Relaxed structures: Ibam Ti6Ge5(010) on P42/mbc SeO2(100)

1 cell of Ti6Ge5(010) on 1 of SeO2(100), with [001] along [001]; the film is strained by +4.1% and −2.7% in the plane and −0.4% along its normal. The learned potential PET-MAD placed the film on the substrate, for up to three pairs of terminations. DFT then relaxed up to 6 Å on each side of the interface, with the rest of the substrate held and the rest of the film rigid, and the same atoms of each slab alone.

The interface (20 Ge, 40 O, 20 Se and 24 Ti atoms), relaxed in r2SCAN+rVV10:
104
Lattice="5.0592 0 0 0 8.2437 0 0 0 51.2" pbc="T T F"
O 5.044 2.524 6.512
Se 5.049 2.302 8.085
O 1.252 0.961 8.271
O 3.795 0.953 8.286
O 2.537 3.682 8.444
Se 2.529 5.262 8.803
Se 2.516 1.068 9.508
O 1.21 5.241 10.011
O 2.512 7.723 9.969
O 3.812 5.259 10.056
Se 5.05 6.588 10.192
O 5.055 1.466 10.856
O 0.01 6.756 11.803
Se 5.058 1.723 12.46
O 1.27 3.013 12.52
O 3.791 3.016 12.523
O 2.53 0.502 12.808
Se 2.53 7.13 13.093
Se 2.53 3.008 13.811
O 2.53 4.624 14.095
Se 0 5.824 14.399
O 1.265 7.114 14.383
O 3.794 7.114 14.383
O 0 2.704 15.01
O 0 5.539 16.015
O 1.265 1.13 16.642
O 3.794 1.13 16.642
Se 0 2.42 16.627
O 2.53 3.619 16.93
Se 2.53 5.236 17.215
Se 2.53 1.114 17.933
O 2.53 7.741 18.217
O 1.265 5.252 18.505
O 3.794 5.252 18.505
Se 0 6.542 18.52
O 0 1.418 19.132
O 0 6.826 20.137
Se 0 1.702 20.749
O 1.265 2.992 20.764
O 3.794 2.992 20.764
O 2.53 0.502 21.052
Se 2.53 7.13 21.336
Se 2.53 3.008 22.054
O 2.532 4.612 22.36
Se 0.026 5.821 22.638
O 1.268 7.128 22.617
O 3.8 7.09 22.622
O 4.937 2.714 23.302
O 0.081 5.542 24.248
O 3.413 1.1 24.716
Se 4.524 2.267 24.836
O 3 3.712 25.306
Se 3.025 5.397 25.451
O 1.094 7.952 26.28
O 3.864 5.671 26.907
Se 0.94 5.615 26.982
Se 1.848 0.953 27.066
O 0.855 3.889 27.504
O 3.339 0.175 27.694
Ti 0.775 4.355 29.314
Ti 3.683 7.817 29.389
Ge 1.007 0.943 29.462
Ge 3.437 3.074 29.566
O 4.745 6.128 29.741
Ti 3.492 5.239 31.005
Ti 1.014 7.041 30.977
Ti 2.239 1.993 31.52
Ti 4.761 2.015 31.519
Ge 0.996 4.378 31.999
Ge 3.505 7.88 32.024
Ge 0.974 0.395 33.276
Ge 3.511 3.606 33.295
Ti 2.246 6.113 33.578
Ti 4.777 6.124 33.554
Ti 3.516 1.051 34.433
Ti 0.975 2.957 34.419
Ge 0.982 5.335 35.67
Ge 3.506 6.916 35.665
Ti 3.509 4.122 35.766
Ti 0.979 8.127 35.764
Ge 2.244 2.002 36.799
Ge 4.773 2.003 36.798
Ti 0.98 4.121 37.832
Ti 3.508 8.127 37.831
Ge 3.508 5.332 37.932
Ge 0.979 6.916 37.929
Ti 0.98 1.102 39.165
Ti 3.506 2.902 39.163
Ti 2.243 6.124 40.035
Ti 4.772 6.128 40.035
Ge 3.51 0.373 40.289
Ge 0.978 3.633 40.288
Ge 3.507 4.45 41.662
Ge 0.977 7.8 41.661
Ti 2.243 2.001 41.975
Ti 4.773 2.005 41.973
Ti 0.98 5.059 42.622
Ti 3.509 7.19 42.62
Ge 3.51 1.107 44.126
Ge 0.976 2.903 44.124
Ti 0.977 0.111 44.175
Ti 3.503 3.9 44.178
Ge 2.245 6.132 44.783
Ge 4.777 6.122 44.783

The strained slab of Ibam Ti6Ge5(010) alone (20 Ge and 24 Ti atoms), relaxed in r2SCAN+rVV10:
44
Lattice="5.0592 0 0 0 8.2437 0 0 0 28.8" pbc="T T F"
Ge 1.036 0.75 6.704
Ge 3.565 3.245 6.703
Ti 3.565 0.675 6.793
Ti 1.035 3.319 6.794
Ti 3.565 5.142 8.413
Ti 1.035 7.094 8.413
Ti 2.3 1.997 8.899
Ti 4.829 1.997 8.899
Ge 1.035 4.486 9.113
Ge 3.565 7.751 9.112
Ge 1.035 0.403 10.626
Ge 3.565 3.591 10.627
Ti 2.3 6.118 10.851
Ti 4.83 6.118 10.852
Ti 3.565 1.057 11.749
Ti 1.035 2.938 11.749
Ge 1.038 5.329 12.979
Ge 3.562 6.91 12.974
Ti 3.565 4.117 13.076
Ti 1.035 8.121 13.073
Ge 2.3 1.996 14.108
Ge 4.829 1.997 14.108
Ti 1.036 4.115 15.141
Ti 3.564 8.121 15.141
Ge 3.564 5.326 15.241
Ge 1.035 6.91 15.238
Ti 1.036 1.096 16.474
Ti 3.562 2.896 16.473
Ti 2.3 6.118 17.344
Ti 4.828 6.122 17.344
Ge 3.566 0.367 17.598
Ge 1.034 3.627 17.598
Ge 3.563 4.445 18.972
Ge 1.034 7.794 18.971
Ti 2.299 1.995 19.284
Ti 4.829 1.999 19.283
Ti 1.036 5.053 19.931
Ti 3.565 7.184 19.93
Ge 3.566 1.101 21.435
Ge 1.032 2.898 21.434
Ti 1.034 0.106 21.485
Ti 3.559 3.894 21.487
Ge 2.301 6.126 22.092
Ge 4.833 6.116 22.093
